Relaxed structures: P-3m1 Co2AlSi2(0001) on P63/m Nb3Se4(10-10)

5 cells of Co2AlSi2(0001) on 2 of Nb3Se4(10-10), with [1-100] along [0001]; the film is strained by +3.6% and +3.1% in the plane and −1.2% along its normal. The learned potential PET-MAD placed the film on the substrate, for up to three pairs of terminations. DFT then relaxed up to 6 Å on each side of the interface, with the rest of the substrate held and the rest of the film rigid, and the same atoms of each slab alone.

The interface (15 Al, 30 Co, 24 Nb, 32 Se and 30 Si atoms), relaxed in r2SCAN+rVV10:
131
Lattice="-6.9392 0 0 -3.4696 -10.063 0 0 0 43.2" pbc="T T F"
Se -9.54 -8.203 6.755
Se -6.07 -8.203 6.755
Se -7.804 -5.091 7.078
Se -4.334 -5.091 7.078
Se -4.335 -1.363 7.277
Se -0.865 -1.363 7.277
Nb -6.068 -3.203 7.832
Nb -2.599 -3.203 7.832
Nb -7.805 -8.818 8.545
Nb -4.336 -8.818 8.545
Nb -6.073 -6.487 8.684
Nb -2.603 -6.487 8.684
Nb -4.336 -2.141 9.801
Nb -0.867 -2.141 9.801
Se -6.07 -0.082 10.127
Se -2.601 -0.082 10.127
Se -6.07 -4.046 10.214
Se -2.601 -4.046 10.214
Se -7.807 -7.118 10.501
Se -4.338 -7.118 10.501
Nb -7.807 -9.397 12.103
Nb -4.337 -9.397 12.103
Se -4.337 -1.917 12.507
Se -0.867 -1.917 12.507
Se -9.541 -8.146 13.553
Se -6.072 -8.146 13.553
Nb -6.072 -0.666 13.958
Nb -2.602 -0.666 13.958
Se -6.072 -3.022 15.466
Se -2.602 -3.022 15.466
Se -4.337 0 15.935
Se -0.867 0 15.935
Se -7.807 -6.136 15.988
Se -4.337 -6.136 15.988
Nb -9.541 -8.017 16.347
Nb -6.072 -8.017 16.347
Nb -7.807 -3.652 17.274
Nb -4.337 -3.652 17.274
Nb -6.069 -1.37 17.48
Nb -2.61 -1.374 17.485
Nb -7.781 -7.081 18.422
Nb -4.353 -7.076 18.433
Se -6.064 -8.965 18.788
Se -9.535 -8.937 18.802
Se -6.071 -5.046 18.826
Se -2.6 -5.029 18.833
Se -4.348 -1.999 19.289
Se -0.862 -1.99 19.283
Nb -7.768 -4.325 20.748
Nb -4.382 -4.357 20.762
Se -7.742 -6.923 21.282
Se -4.324 -6.902 21.329
Se -2.64 -3.034 22.088
Se -6.053 -3.037 22.155
Nb -2.509 -5.557 22.564
Nb -6.057 -5.643 22.902
Si -3.911 -9.788 24.432
Si -7.329 -7.762 24.383
Si -7.413 -3.726 24.409
Si -3.906 -1.681 24.438
Si -4.046 -5.746 24.543
Co -8.508 -5.741 25.062
Co -8.525 -9.766 25.157
Co -5.095 -7.753 25.202
Co -1.58 -1.72 25.211
Co -5.109 -3.734 25.26
Al -6.22 -9.771 25.841
Al -2.748 -7.756 25.787
Al -2.768 -3.734 25.855
Al -6.223 -1.7 25.862
Al -6.239 -5.741 25.999
Co -3.906 -9.743 26.678
Co -7.405 -7.744 26.66
Co -3.853 -5.762 26.71
Co -7.41 -3.726 26.68
Co -3.913 -1.723 26.679
Si -8.545 -9.751 27.468
Si -5.055 -7.781 27.489
Si -8.542 -5.751 27.471
Si -5.065 -3.715 27.503
Si -1.604 -1.702 27.484
Si -3.906 -9.778 28.894
Si -7.389 -7.76 28.883
Si -3.907 -5.749 28.908
Si -7.394 -3.741 28.894
Si -3.908 -1.71 28.894
Co -8.534 -9.773 29.74
Co -5.064 -7.76 29.74
Co -8.534 -5.748 29.74
Co -5.064 -3.735 29.74
Co -1.594 -1.723 29.74
Al -6.22 -9.772 30.454
Al -2.751 -7.76 30.454
Al -6.22 -5.747 30.454
Al -2.751 -3.735 30.454
Al -6.22 -1.722 30.454
Co -3.906 -9.773 31.169
Co -7.376 -7.76 31.169
Co -3.906 -5.747 31.169
Co -7.376 -3.735 31.169
Co -3.906 -1.722 31.169
Si -8.535 -9.769 32.002
Si -5.066 -7.757 32.002
Si -8.535 -5.744 32.002
Si -5.066 -3.732 32.002
Si -1.596 -1.719 32.002
Si -3.909 -9.763 33.438
Si -7.379 -7.75 33.438
Si -3.909 -5.738 33.438
Si -7.379 -3.725 33.438
Si -3.909 -1.713 33.438
Co -8.532 -9.763 34.216
Co -5.062 -7.75 34.216
Co -8.532 -5.738 34.216
Co -5.062 -3.725 34.216
Co -1.593 -1.713 34.216
Al -6.221 -9.762 35.101
Al -2.751 -7.75 35.101
Al -6.221 -5.737 35.101
Al -2.751 -3.725 35.101
Al -6.22 -1.712 35.101
Co -3.904 -9.763 35.714
Co -7.374 -7.75 35.714
Co -3.904 -5.738 35.714
Co -7.374 -3.725 35.714
Co -3.904 -1.713 35.714
Si -8.536 -9.764 36.455
Si -5.067 -7.752 36.455
Si -8.536 -5.739 36.455
Si -5.067 -3.727 36.455
Si -1.597 -1.714 36.455

The strained slab of P-3m1 Co2AlSi2(0001) alone (15 Al, 30 Co and 30 Si atoms), relaxed in r2SCAN+rVV10:
75
Lattice="-6.9392 0 0 -3.4696 -10.063 0 0 0 25.6" pbc="T T F"
Si -3.918 -9.737 6.781
Si -7.388 -7.724 6.781
Si -3.918 -5.712 6.781
Si -7.387 -3.699 6.781
Si -3.918 -1.686 6.781
Co -8.541 -9.74 7.531
Co -5.071 -7.727 7.531
Co -8.541 -5.714 7.531
Co -5.071 -3.702 7.531
Co -1.601 -1.689 7.531
Al -6.225 -9.739 8.165
Al -2.756 -7.726 8.165
Al -6.225 -5.714 8.166
Al -2.756 -3.701 8.165
Al -6.226 -1.689 8.166
Co -3.912 -9.738 9.031
Co -7.382 -7.726 9.031
Co -3.912 -5.713 9.031
Co -7.382 -3.7 9.031
Co -3.912 -1.688 9.031
Si -8.541 -9.738 9.821
Si -5.072 -7.726 9.821
Si -8.541 -5.713 9.821
Si -5.072 -3.701 9.821
Si -1.603 -1.688 9.821
Si -3.92 -9.742 11.237
Si -7.389 -7.729 11.237
Si -3.92 -5.717 11.237
Si -7.389 -3.704 11.237
Si -3.92 -1.692 11.237
Co -8.543 -9.742 12.087
Co -5.073 -7.729 12.087
Co -8.543 -5.716 12.087
Co -5.073 -3.704 12.087
Co -1.603 -1.691 12.087
Al -6.229 -9.741 12.8
Al -2.76 -7.729 12.8
Al -6.229 -5.716 12.8
Al -2.76 -3.703 12.8
Al -6.229 -1.691 12.8
Co -3.915 -9.741 13.516
Co -7.385 -7.729 13.516
Co -3.915 -5.716 13.516
Co -7.385 -3.703 13.516
Co -3.915 -1.691 13.516
Si -8.544 -9.738 14.348
Si -5.075 -7.726 14.348
Si -8.544 -5.713 14.348
Si -5.075 -3.7 14.348
Si -1.605 -1.688 14.348
Si -3.918 -9.732 15.785
Si -7.388 -7.719 15.785
Si -3.918 -5.706 15.785
Si -7.388 -3.694 15.785
Si -3.918 -1.681 15.785
Co -8.541 -9.732 16.562
Co -5.071 -7.719 16.562
Co -8.541 -5.706 16.562
Co -5.071 -3.694 16.562
Co -1.602 -1.681 16.562
Al -6.23 -9.731 17.448
Al -2.76 -7.718 17.448
Al -6.23 -5.706 17.448
Al -2.76 -3.693 17.448
Al -6.23 -1.681 17.448
Co -3.913 -9.732 18.061
Co -7.383 -7.719 18.061
Co -3.913 -5.706 18.061
Co -7.383 -3.694 18.061
Co -3.913 -1.681 18.061
Si -8.545 -9.733 18.801
Si -5.076 -7.72 18.801
Si -8.545 -5.708 18.801
Si -5.076 -3.695 18.801
Si -1.606 -1.683 18.801

The interface (15 Al, 30 Co, 24 Nb, 32 Se and 30 Si atoms), relaxed in r2SCAN+rVV10:
131
Lattice="-6.9392 0 0 -3.4696 -10.063 0 0 0 43.2" pbc="T T F"
Nb -7.804 -4.464 6.864
Nb -4.335 -4.464 6.864
Se -7.801 -6.939 7.016
Se -4.332 -6.939 7.016
Se -6.073 -3.061 8.144
Se -2.603 -3.061 8.144
Nb -6.066 -5.701 8.551
Nb -2.596 -5.701 8.551
Se -9.541 -8.035 10.067
Se -6.071 -8.035 10.067
Se -7.804 -5.017 10.544
Se -4.335 -5.017 10.544
Se -4.337 -1.09 10.61
Se -0.868 -1.09 10.61
Nb -6.073 -2.968 10.965
Nb -2.603 -2.968 10.965
Nb -7.805 -8.666 11.875
Nb -4.336 -8.666 11.875
Nb -6.072 -6.411 12.103
Nb -2.602 -6.411 12.103
Nb -4.337 -2.046 13.031
Nb -0.867 -2.046 13.031
Se -6.072 -3.927 13.389
Se -2.602 -3.927 13.389
Se -6.072 0 13.443
Se -2.602 0 13.443
Se -7.807 -7.041 13.912
Se -4.337 -7.041 13.912
Nb -7.807 -9.397 15.42
Nb -4.337 -9.397 15.42
Se -4.337 -1.917 15.825
Se -0.867 -1.917 15.825
Se -9.541 -8.146 16.87
Se -6.072 -8.146 16.87
Nb -6.072 -0.666 17.275
Nb -2.602 -0.666 17.275
Se -6.068 -3.038 18.77
Se -2.621 -3.01 18.827
Se -4.338 -0.01 19.25
Se -0.875 -0.006 19.234
Se -4.362 -6.115 19.338
Se -7.826 -6.137 19.356
Nb -9.561 -8.004 19.631
Nb -6.101 -8.008 19.644
Nb -7.785 -3.691 20.575
Nb -4.382 -3.647 20.62
Nb -6.102 -1.41 20.789
Nb -2.564 -1.352 20.837
Nb -7.985 -7.073 21.81
Nb -4.196 -7.086 21.757
Se -9.543 -9.063 21.989
Se -6.015 -8.932 22.076
Se -2.622 -4.937 22.136
Se -6.111 -5.125 22.162
Se -0.897 -2.127 22.665
Se -4.286 -1.86 22.694
Si -7.026 -8.862 24.34
Si -3.311 -3.531 24.275
Si -3.424 -6.957 24.373
Si -6.864 -5.05 24.394
Si -6.85 -0.622 24.365
Co -1.145 -3.065 24.98
Co -4.642 -0.825 24.977
Co -8.048 -6.966 25.11
Co -4.588 -8.986 25.178
Co -4.569 -5.035 25.282
Al -5.708 -2.97 25.762
Al -2.261 -0.956 25.767
Al -9.209 -8.961 25.912
Al -5.748 -7.002 25.851
Al -2.249 -5.024 26.004
Co -3.386 -2.909 26.511
Co -6.895 -9.03 26.584
Co -3.414 -7.017 26.627
Co -6.904 -4.952 26.619
Co -6.865 -1.017 26.551
Si -4.597 -9.023 27.421
Si -8.047 -7.014 27.418
Si -1.101 -2.943 27.362
Si -4.561 -0.98 27.35
Si -4.608 -4.974 27.461
Si -6.92 -9.018 28.805
Si -3.439 -7.006 28.821
Si -6.927 -4.982 28.82
Si -3.428 -2.964 28.773
Si -6.898 -0.961 28.791
Co -4.59 -9.012 29.649
Co -8.059 -6.999 29.649
Co -4.59 -4.987 29.649
Co -1.12 -2.974 29.649
Co -4.59 -0.962 29.649
Al -9.215 -9.011 30.363
Al -5.746 -6.999 30.363
Al -2.276 -4.986 30.363
Al -5.746 -2.974 30.363
Al -2.276 -0.961 30.363
Co -6.901 -9.012 31.078
Co -3.432 -6.999 31.078
Co -6.901 -4.987 31.078
Co -3.432 -2.974 31.078
Co -6.901 -0.961 31.078
Si -4.591 -9.008 31.911
Si -8.061 -6.996 31.911
Si -4.591 -4.983 31.911
Si -1.121 -2.971 31.911
Si -4.591 -0.958 31.911
Si -6.904 -9.002 33.347
Si -3.435 -6.989 33.347
Si -6.904 -4.977 33.347
Si -3.435 -2.964 33.347
Si -6.904 -0.952 33.347
Co -4.588 -9.002 34.125
Co -8.057 -6.989 34.125
Co -4.588 -4.977 34.125
Co -1.118 -2.964 34.125
Co -4.588 -0.952 34.125
Al -9.216 -9.001 35.01
Al -5.746 -6.989 35.01
Al -2.276 -4.976 35.01
Al -5.746 -2.964 35.01
Al -2.276 -0.951 35.01
Co -6.899 -9.002 35.623
Co -3.429 -6.989 35.623
Co -6.899 -4.977 35.623
Co -3.429 -2.964 35.623
Co -6.899 -0.952 35.623
Si -4.592 -9.004 36.364
Si -8.062 -6.991 36.364
Si -4.592 -4.978 36.364
Si -1.123 -2.966 36.364
Si -4.592 -0.953 36.364
